Relaxed structures from a DFT study of Ni on Ga's site at the threading mixed (a+c) dislocation in GaN (P63mc)

They can include metastable forms and reference structures, such as a clean host or a free molecule. Learned potentials proposed many of the starting structures, and made any amorphous part.

The defect in the dipole's cell (Ga335N336Ni, net moment 1 μB), relaxed in r2SCAN:
672
Lattice="19.2073 -19.3712 2.4399 18.9034 19.3712 -3.2153 0 0 10.3674" pbc="T T T"
N 21.716 9.214 -1.77
N 16.972 11.986 -1.833
N 23.344 11.995 -1.785
N 20.181 11.981 -1.739
N 15.524 14.83 -1.744
N 18.748 14.764 -1.626
N 21.933 14.761 -1.62
Ga 28.042 7.451 -1.514
Ga 13.69 10.151 -1.527
Ga 15.301 7.283 -1.37
Ga 26.453 10.164 -1.373
N 20.636 17.534 -1.409
N 17.46 17.566 -1.402
Ga 16.905 10.109 -1.253
Ga 15.365 12.936 -1.267
Ga 24.914 7.426 -1.205
Ga 23.304 10.158 -1.175
Ga 24.944 12.916 -1.18
Ga 26.618 4.72 -1.138
Ga 18.553 7.345 -1.133
Ga 21.76 7.386 -1.084
Ga 20.123 10.129 -1.135
Ga 18.59 12.894 -1.1
Ga 21.784 12.906 -1.075
Ga 17.181 15.692 -0.953
Ga 20.336 4.61 -0.917
Ga 23.509 4.648 -0.948
Ga 20.375 15.67 -0.914
Ga 28.589 2.094 -0.813
Ga 25.453 1.917 -0.717
Ga 19.091 18.45 -0.686
Ga 35.339 0.975 -0.607
Ga 32.202 1.268 -0.612
Ga 19.139 1.821 -0.633
Ga 22.298 1.864 -0.649
Ga 30.312 -0.5 -0.514
Ga 24.211 -0.889 -0.359
Ga 27.341 -0.796 -0.384
N 32.569 4.784 -0.377
N 7.082 4.644 -0.276
Ga 12.849 0.538 -0.127
Ga 34.169 3.785 -0.112
N 10.356 4.578 -0.107
N 8.865 7.402 -0.06
Ga 9.883 0.842 0.035
Ga 6.734 0.913 0.047
Ga 29.431 -3.476 0.068
Ga 3.571 0.92 0.063
N 10.533 10.216 0.106
N 31.452 -4.355 0.181
N 12.122 7.325 0.23
Ga 16.789 -3.8 0.309
Ga 5.446 3.698 0.269
Ga 8.655 3.666 0.336
N 29.553 4.804 0.258
N 13.722 4.406 0.411
N 27.98 7.474 0.426
N 13.734 10.166 0.447
Ga 7.213 6.474 0.455
Ga 11.928 3.575 0.563
Ga 10.429 6.415 0.646
N 15.334 7.276 0.603
N 26.407 10.186 0.572
N 12.202 -4.771 0.722
Ga 31.187 4.086 0.709
N 24.891 7.421 0.741
N 16.925 10.116 0.713
N 15.39 12.959 0.703
Ga 15.398 -6.588 0.827
Ga 31.318 -6.306 0.752
N 26.592 4.695 0.804
N 18.569 7.327 0.829
N 20.12 10.133 0.821
N 23.281 10.168 0.775
N 24.898 12.948 0.769
N 10.644 -7.435 0.881
N 17.129 4.501 0.927
Ga 29.606 6.609 0.877
N 21.761 7.375 0.87
Ga 12.083 9.203 0.882
N 18.583 12.914 0.86
N 21.756 12.928 0.879
N 33.492 -1.656 1.049
N 20.361 4.58 1.043
N 23.52 4.625 1.003
Ga 13.675 6.286 1.028
N 17.158 15.721 1.01
N 20.336 15.703 1.043
N 28.645 2.016 1.137
Ga 28.02 9.276 1.057
Ga 13.722 12.022 1.12
N 7.553 -7.386 1.236
Ga 13.845 -4.062 1.181
N 25.487 1.881 1.241
Ga 15.288 9.161 1.21
Ga 12.277 -6.583 1.331
N 9.227 -4.665 1.267
Ga 33.169 -3.54 1.296
N 32.241 1.339 1.328
N 16.009 1.636 1.348
N 19.165 1.778 1.326
N 22.328 1.834 1.308
Ga 26.503 6.536 1.307
Ga 24.882 9.251 1.341
N 19.047 18.491 1.268
N 30.298 -0.515 1.41
N 35.361 1.023 1.353
Ga 28.192 3.842 1.394
Ga 16.957 6.394 1.411
Ga 18.519 9.193 1.418
Ga 16.951 11.97 1.385
Ga 23.346 11.992 1.448
Ga 10.694 -9.239 1.496
N 6.164 -4.606 1.502
Ga 20.193 6.447 1.55
Ga 23.373 6.48 1.515
Ga 21.722 9.223 1.461
Ga 20.168 11.973 1.487
Ga 15.499 14.788 1.473
N 11.201 -1.984 1.563
N 21.074 -0.966 1.642
N 24.232 -0.923 1.595
N 27.355 -0.835 1.562
Ga 15.602 3.508 1.585
Ga 18.726 14.739 1.599
Ga 21.914 14.745 1.61
N 8.059 -1.848 1.688
N 14.761 -1.366 1.7
N 17.899 -1.059 1.712
Ga 18.81 3.649 1.739
Ga 25.134 3.737 1.667
Ga 9.166 -6.503 1.779
Ga 10.831 -3.822 1.848
N 4.899 -1.831 1.771
Ga 35.149 -0.856 1.784
N 12.831 0.57 1.803
Ga 21.997 3.696 1.758
N 34.144 3.866 1.822
Ga 17.44 17.533 1.822
Ga 20.609 17.512 1.819
N 23.018 -3.713 1.912
N 26.214 -3.672 1.917
Ga 32.107 -0.582 1.899
N 19.866 -3.752 2.004
N 29.441 -3.524 1.998
N 3.597 0.943 2.019
N 6.759 0.941 2.001
N 9.897 0.884 1.986
Ga 23.965 0.95 2.019
Ga 27.147 1.043 1.956
Ga 30.355 1.476 2.009
N 23.071 -14.724 2.129
N 24.816 -6.463 2.141
Ga 7.77 -3.707 2.138
Ga 17.668 0.828 2.096
Ga 20.803 0.908 2.062
Ga 33.85 2.013 2.138
N 19.901 -14.723 2.198
N 23.27 -9.227 2.25
N 21.621 -6.49 2.171
N 16.767 -3.883 2.245
Ga 14.653 0.576 2.246
N 5.472 3.721 2.227
N 21.631 -11.981 2.269
N 24.83 -11.967 2.25
N 26.49 -9.196 2.309
N 28.066 -6.406 2.282
Ga 4.638 -3.691 2.265
Ga 25.871 -1.79 2.325
Ga 29.031 -1.656 2.274
N 8.687 3.701 2.299
N 16.785 -14.657 2.39
N 18.476 -11.969 2.432
N 20.093 -9.249 2.352
N 18.472 -6.54 2.362
Ga 19.551 -1.886 2.423
Ga 22.71 -1.841 2.353
Ga 12.878 -1.401 2.404
Ga 9.707 -1.002 2.388
N 7.236 6.491 2.415
Ga 19.611 -18.452 2.544
Ga 16.389 -2.037 2.525
Ga 3.352 -0.923 2.504
Ga 6.524 -0.929 2.459
N 11.961 3.598 2.521
N 31.066 3.765 2.523
N 16.938 -9.257 2.615
Ga 24.655 -4.584 2.623
N 10.465 6.433 2.613
Ga 21.478 -15.684 2.732
N 31.375 -6.302 2.735
Ga 21.484 -4.624 2.667
Ga 27.916 -4.489 2.688
Ga 11.564 1.701 2.717
Ga 2.048 1.847 2.746
Ga 8.386 1.82 2.73
Ga 5.215 1.852 2.72
Ga 18.338 -15.677 2.847
N 15.337 -11.936 2.751
Ga 23.238 -7.37 2.824
N 15.339 -6.56 2.766
Ga 18.384 -4.685 2.846
N 29.545 6.544 2.815
Ga 20.064 -12.919 2.943
Ga 23.225 -12.906 2.853
Ga 21.698 -10.153 2.931
Ga 24.877 -10.122 2.903
Ga 20.088 -7.411 2.939
Ga 26.446 -7.319 2.873
Ga 7.102 4.618 2.946
Ga 32.672 4.686 2.87
N 12.12 9.199 2.855
Ga 28.087 -10.105 3.034
N 13.788 -9.239 3.008
N 13.725 -3.778 2.999
N 13.736 6.298 3.006
N 27.971 9.246 2.998
Ga 18.553 -10.163 3.114
Ga 29.68 -7.262 3.141
Ga 10.36 4.534 3.106
N 13.721 12.059 3.092
Ga 16.94 -12.885 3.179
N 12.205 -11.893 3.197
Ga 16.968 -7.44 3.228
Ga 8.852 7.386 3.156
N 15.315 9.166 3.18
N 12.214 -6.526 3.27
Ga 15.316 -4.721 3.322
N 33.182 -3.537 3.256
N 28.096 3.747 3.333
N 26.448 6.491 3.25
N 24.853 9.234 3.287
Ga 10.491 10.203 3.317
Ga 15.414 -10.143 3.445
N 10.637 -9.205 3.437
N 16.982 6.376 3.376
Ga 12.08 7.299 3.44
N 18.53 9.192 3.379
N 21.714 9.215 3.414
N 16.962 11.991 3.35
N 20.176 11.983 3.445
N 23.342 11.996 3.398
N 15.46 14.843 3.449
Ga 31.555 -4.529 3.512
N 15.538 3.519 3.523
Ga 29.697 4.749 3.503
N 20.182 6.425 3.506
N 23.338 6.449 3.465
Ga 13.832 -12.8 3.594
N 25.068 3.684 3.613
Ga 13.759 4.417 3.647
N 18.731 14.766 3.56
N 21.926 14.762 3.565
Ga 13.84 -7.444 3.666
N 9.106 -6.461 3.722
N 35.11 -0.824 3.739
N 18.767 3.619 3.697
N 21.945 3.655 3.712
Ga 28.042 7.451 3.67
Ga 13.685 10.153 3.66
N 10.735 -3.738 3.783
N 32.09 -0.583 3.836
Ga 15.3 7.284 3.814
Ga 26.453 10.164 3.811
N 20.631 17.534 3.775
N 17.45 17.565 3.779
Ga 12.267 -10.105 3.866
N 27.082 0.983 3.915
N 30.291 1.353 3.947
Ga 16.901 10.112 3.931
Ga 15.348 12.94 3.916
Ga 12.35 -4.726 3.968
N 17.617 0.787 4.045
N 20.747 0.859 4.015
N 23.901 0.897 3.974
Ga 26.618 4.719 4.046
Ga 24.914 7.426 3.979
Ga 20.121 10.13 4.048
Ga 23.304 10.159 4.009
Ga 24.943 12.916 4.004
Ga 10.71 -7.415 4.125
N 7.703 -3.658 4.083
N 33.842 2.087 4.086
Ga 17.085 4.551 4.141
Ga 18.552 7.346 4.05
Ga 21.76 7.387 4.099
Ga 18.583 12.895 4.085
Ga 21.782 12.906 4.109
N 4.585 -3.651 4.217
N 28.964 -1.751 4.23
N 14.615 0.549 4.179
Ga 23.509 4.648 4.236
Ga 17.153 15.694 4.226
N 22.654 -1.893 4.307
N 25.818 -1.847 4.278
Ga 33.471 -1.737 4.277
N 12.823 -1.326 4.34
N 9.647 -0.95 4.347
Ga 20.336 4.61 4.266
Ga 20.366 15.67 4.27
N 19.496 -1.941 4.378
N 6.465 -0.883 4.414
Ga 28.589 2.09 4.371
N 19.633 -18.424 4.5
Ga 7.579 -7.385 4.477
Ga 9.256 -4.69 4.511
N 16.384 -2.115 4.475
N 3.3 -0.882 4.458
Ga 22.298 1.864 4.534
Ga 25.453 1.916 4.465
Ga 19.084 18.448 4.498
N 21.428 -4.667 4.618
N 24.617 -4.625 4.58
N 27.883 -4.56 4.649
Ga 35.337 0.972 4.577
Ga 32.2 1.258 4.574
Ga 15.986 1.711 4.571
Ga 19.139 1.821 4.551
N 21.496 -15.662 4.686
Ga 6.158 -4.622 4.738
Ga 30.303 -0.515 4.669
N 11.5 1.785 4.675
N 1.998 1.887 4.7
N 5.17 1.892 4.675
N 8.346 1.868 4.687
N 18.344 -15.646 4.797
N 23.235 -12.891 4.808
N 23.214 -7.39 4.779
N 26.446 -7.342 4.837
N 18.305 -4.744 4.79
Ga 11.149 -2.072 4.796
Ga 24.209 -0.89 4.826
Ga 27.341 -0.803 4.794
N 32.569 4.785 4.807
N 20.056 -12.904 4.893
N 21.682 -10.153 4.882
N 24.882 -10.121 4.861
N 20.041 -7.432 4.886
Ga 8.028 -1.882 4.914
Ga 14.732 -1.284 4.937
Ga 17.879 -0.998 4.934
Ga 21.051 -0.928 4.869
N 7.082 4.644 4.908
N 28.114 -10.107 5.001
Ga 4.871 -1.853 4.999
N 16.911 -12.863 5.121
N 18.517 -10.164 5.059
N 29.727 -7.278 5.116
Ga 22.996 -3.679 5.14
Ga 26.19 -3.636 5.142
Ga 12.849 0.538 5.057
Ga 34.168 3.783 5.071
N 10.356 4.577 5.077
N 8.865 7.401 5.124
N 16.898 -7.472 5.171
Ga 19.853 -3.712 5.236
Ga 9.883 0.842 5.218
Ga 3.571 0.92 5.247
Ga 6.734 0.913 5.23
Ga 18.096 -17.507 5.261
N 15.197 -4.813 5.26
Ga 29.394 -3.504 5.32
N 10.529 10.215 5.29
Ga 19.954 -14.757 5.433
Ga 23.107 -14.75 5.358
N 15.358 -10.16 5.386
Ga 21.62 -6.463 5.403
Ga 24.796 -6.43 5.367
N 31.335 -4.403 5.399
N 29.552 4.807 5.441
N 12.122 7.324 5.414
N 13.764 -12.842 5.533
Ga 21.661 -11.991 5.502
Ga 24.84 -11.974 5.476
Ga 23.275 -9.215 5.479
Ga 26.475 -9.186 5.531
Ga 28.02 -6.366 5.502
Ga 16.788 -3.8 5.492
Ga 5.446 3.698 5.453
Ga 8.655 3.666 5.52
Ga 16.859 -14.708 5.631
Ga 20.12 -9.24 5.589
N 13.765 -7.479 5.606
Ga 18.494 -6.511 5.603
N 13.722 4.405 5.595
Ga 7.212 6.473 5.639
N 27.98 7.475 5.61
N 13.74 10.157 5.63
Ga 18.527 -11.988 5.671
Ga 11.928 3.575 5.746
N 12.204 -10.135 5.805
Ga 10.429 6.415 5.83
N 15.335 7.273 5.786
N 26.407 10.187 5.755
Ga 16.985 -9.267 5.856
N 12.201 -4.771 5.906
Ga 31.186 4.088 5.892
N 24.891 7.422 5.924
N 16.926 10.115 5.896
N 15.395 12.958 5.883
Ga 15.402 -11.972 5.993
Ga 15.397 -6.587 6.011
Ga 31.273 -6.298 5.985
N 26.59 4.698 5.987
N 18.569 7.327 6.013
N 20.12 10.133 6.005
N 23.281 10.169 5.959
N 18.584 12.913 6.045
N 24.898 12.948 5.953
N 10.643 -7.435 6.065
N 17.128 4.5 6.111
Ga 29.607 6.611 6.061
N 21.76 7.376 6.053
Ga 12.085 9.205 6.064
N 21.756 12.929 6.062
N 33.46 -1.705 6.25
N 20.36 4.58 6.226
N 23.518 4.627 6.186
Ga 13.675 6.286 6.211
Ga 28.02 9.277 6.241
N 17.16 15.725 6.186
N 20.337 15.704 6.225
Ga 13.845 -9.269 6.251
N 28.64 2.022 6.319
Ga 13.718 12.027 6.293
Ga 12.273 -11.931 6.44
N 7.552 -7.385 6.42
Ga 13.844 -4.062 6.365
N 25.479 1.889 6.422
Ga 15.288 9.159 6.392
Ga 12.276 -6.583 6.514
N 9.226 -4.664 6.451
Ga 33.041 -3.584 6.506
N 35.353 1.014 6.536
N 32.239 1.332 6.512
N 16.008 1.636 6.532
N 19.163 1.778 6.51
N 22.324 1.835 6.491
Ga 26.502 6.538 6.49
Ga 24.882 9.251 6.524
N 19.047 18.491 6.452
N 30.277 -0.507 6.593
Ga 28.191 3.847 6.576
Ga 16.957 6.393 6.594
Ga 18.519 9.192 6.601
Ga 21.722 9.224 6.644
Ga 16.951 11.969 6.566
Ga 23.346 11.992 6.632
Ga 10.693 -9.238 6.679
N 6.162 -4.606 6.686
N 11.2 -1.984 6.746
N 27.327 -0.809 6.737
Ga 20.193 6.447 6.733
Ga 23.372 6.481 6.698
Ga 20.169 11.973 6.671
Ga 15.51 14.78 6.659
N 21.069 -0.966 6.825
N 24.221 -0.92 6.779
Ga 15.601 3.509 6.768
Ga 18.726 14.74 6.779
Ga 21.914 14.746 6.794
N 8.058 -1.848 6.871
N 14.76 -1.366 6.883
N 17.896 -1.059 6.896
Ga 18.809 3.649 6.923
Ga 21.995 3.697 6.941
Ga 25.131 3.742 6.85
Ga 9.166 -6.503 6.963
Ga 10.831 -3.822 7.032
N 4.897 -1.831 6.954
Ga 35.132 -0.869 6.964
N 12.831 0.57 6.987
N 34.143 3.862 7.005
Ga 17.439 17.533 7.005
Ga 20.609 17.512 7.002
N 23.002 -3.712 7.095
N 26.169 -3.671 7.097
Ga 32.087 -0.59 7.079
Ga 27.135 1.057 7.137
N 18.046 -17.461 7.214
N 19.86 -3.752 7.187
N 29.286 -3.458 7.179
N 3.595 0.942 7.202
N 6.758 0.941 7.185
N 9.897 0.884 7.17
Ga 20.801 0.909 7.246
Ga 23.961 0.953 7.202
Ga 30.349 1.476 7.189
N 23.071 -14.725 7.312
N 24.81 -6.464 7.326
Ga 7.769 -3.707 7.321
Ga 17.666 0.828 7.28
Ga 33.846 2.01 7.32
N 19.901 -14.723 7.382
N 24.83 -11.968 7.434
N 23.268 -9.229 7.433
N 21.618 -6.491 7.355
N 16.764 -3.883 7.429
Ga 4.635 -3.691 7.449
Ga 14.652 0.576 7.43
N 5.472 3.721 7.411
N 21.631 -11.982 7.453
N 20.093 -9.25 7.536
N 26.489 -9.197 7.493
N 18.471 -6.54 7.546
N 28.058 -6.398 7.469
Ga 22.703 -1.841 7.536
Ga 25.86 -1.788 7.502
Ga 28.988 -1.633 7.462
N 8.687 3.701 7.483
N 16.784 -14.658 7.574
N 18.475 -11.97 7.616
Ga 19.547 -1.886 7.607
Ga 12.878 -1.401 7.587
Ga 9.706 -1.002 7.571
Ga 6.522 -0.929 7.642
N 7.237 6.493 7.599
Ga 19.61 -18.452 7.728
Ga 16.387 -2.037 7.709
Ga 3.349 -0.924 7.688
N 11.961 3.598 7.705
N 31.067 3.767 7.705
N 16.937 -9.257 7.798
Ga 24.634 -4.584 7.806
N 10.466 6.434 7.797
Ga 21.477 -15.684 7.916
N 15.337 -11.936 7.935
N 15.339 -6.56 7.95
Ga 21.475 -4.625 7.851
Ga 27.875 -4.475 7.877
Ga 11.563 1.701 7.9
Ga 2.046 1.846 7.93
Ga 8.386 1.82 7.914
Ga 5.214 1.852 7.903
Ga 18.337 -15.678 8.031
Ga 23.225 -12.906 8.037
Ga 23.235 -7.373 8.008
N 31.385 -6.332 7.962
Ga 18.381 -4.686 8.03
N 29.546 6.544 7.999
N 12.122 9.2 8.038
Ga 20.063 -12.92 8.127
Ga 21.697 -10.154 8.115
Ga 24.876 -10.122 8.087
Ga 20.086 -7.412 8.123
Ga 26.444 -7.319 8.055
Ga 7.102 4.618 8.13
Ga 32.673 4.685 8.054
Ga 28.087 -10.105 8.218
N 13.788 -9.239 8.191
N 13.725 -3.778 8.183
N 13.736 6.298 8.19
N 27.971 9.246 8.181
Ga 18.552 -10.164 8.298
Ga 29.682 -7.258 8.33
Ga 10.36 4.534 8.289
Ga 8.853 7.388 8.339
N 13.746 12.051 8.27
Ga 16.939 -12.886 8.363
N 12.205 -11.892 8.38
Ga 16.967 -7.441 8.412
N 26.448 6.492 8.434
N 15.318 9.163 8.365
N 12.214 -6.526 8.454
Ga 15.314 -4.722 8.507
N 33.156 -3.549 8.529
N 28.096 3.75 8.515
N 24.854 9.234 8.471
Ga 10.495 10.205 8.5
Ga 15.414 -10.143 8.628
N 10.637 -9.204 8.621
N 16.982 6.375 8.56
N 23.339 6.449 8.649
Ga 12.081 7.299 8.623
N 18.533 9.19 8.563
Ni 31.593 -4.559 8.728
N 15.538 3.519 8.707
Ga 29.698 4.749 8.686
N 20.183 6.424 8.69
Ga 13.832 -12.8 8.778
Ga 13.84 -7.444 8.85
N 25.068 3.685 8.797
Ga 13.759 4.417 8.831
N 9.106 -6.461 8.906
N 35.114 -0.821 8.915
N 18.767 3.619 8.881
N 21.946 3.655 8.896
Ga 12.267 -10.105 9.05
N 10.735 -3.738 8.967
N 32.088 -0.569 9.011
N 27.082 0.988 9.1
N 30.293 1.364 9.131
Ga 12.35 -4.727 9.152
N 17.618 0.787 9.229
N 20.748 0.86 9.199
N 23.902 0.899 9.158
Ga 10.71 -7.415 9.309
N 7.703 -3.658 9.267
N 33.846 2.091 9.27
Ga 17.085 4.551 9.325
N 4.585 -3.651 9.4
N 28.967 -1.726 9.431
N 14.615 0.549 9.363
N 22.656 -1.892 9.491
N 25.823 -1.843 9.462
Ga 33.47 -1.711 9.465
N 12.823 -1.326 9.523
N 9.647 -0.95 9.531
N 19.497 -1.94 9.562
N 3.3 -0.882 9.642
N 6.465 -0.882 9.598
N 19.631 -18.425 9.684
Ga 7.579 -7.385 9.661
Ga 9.256 -4.69 9.694
N 16.385 -2.115 9.659
N 21.431 -4.666 9.803
N 24.623 -4.622 9.767
Ga 15.986 1.711 9.755
N 21.495 -15.662 9.87
Ga 6.158 -4.622 9.921
N 27.898 -4.546 9.853
N 11.5 1.785 9.858
N 1.999 1.887 9.883
N 5.17 1.892 9.858
N 8.346 1.868 9.871
N 18.342 -15.649 9.981
N 23.235 -12.89 9.992
N 24.884 -10.119 10.045
N 23.216 -7.389 9.963
N 26.453 -7.338 10.021
N 18.306 -4.743 9.975
Ga 11.149 -2.071 9.98
N 20.056 -12.905 10.076
N 21.683 -10.153 10.066
N 20.042 -7.432 10.07
Ga 8.028 -1.882 10.098
Ga 14.733 -1.284 10.121
Ga 17.88 -0.998 10.118
Ga 21.052 -0.928 10.053
N 18.517 -10.164 10.243
N 28.117 -10.103 10.185
Ga 4.871 -1.853 10.183
N 16.911 -12.864 10.305
N 29.738 -7.269 10.306
Ga 22.998 -3.678 10.324
Ga 26.195 -3.629 10.326
Ga 18.092 -17.512 10.443
N 16.899 -7.472 10.355
N 15.198 -4.813 10.444
Ga 19.854 -3.712 10.42
Ga 23.107 -14.75 10.541
Ga 19.953 -14.758 10.616
N 15.358 -10.16 10.569
Ga 21.621 -6.463 10.587
Ga 24.8 -6.429 10.55
N 13.765 -12.842 10.717
Ga 21.661 -11.991 10.685
Ga 24.841 -11.973 10.66
Ga 23.276 -9.214 10.663
Ga 26.477 -9.183 10.714
Ga 28.028 -6.361 10.685
Ga 16.858 -14.71 10.814
Ga 20.12 -9.24 10.772
N 13.765 -7.479 10.79
Ga 18.494 -6.511 10.787
Ga 18.527 -11.988 10.855
N 12.204 -10.135 10.989
Ga 16.985 -9.268 11.04
Ga 15.402 -11.972 11.177
Ga 13.845 -9.269 11.435
Ga 12.274 -11.931 11.623
N 18.048 -17.46 12.397
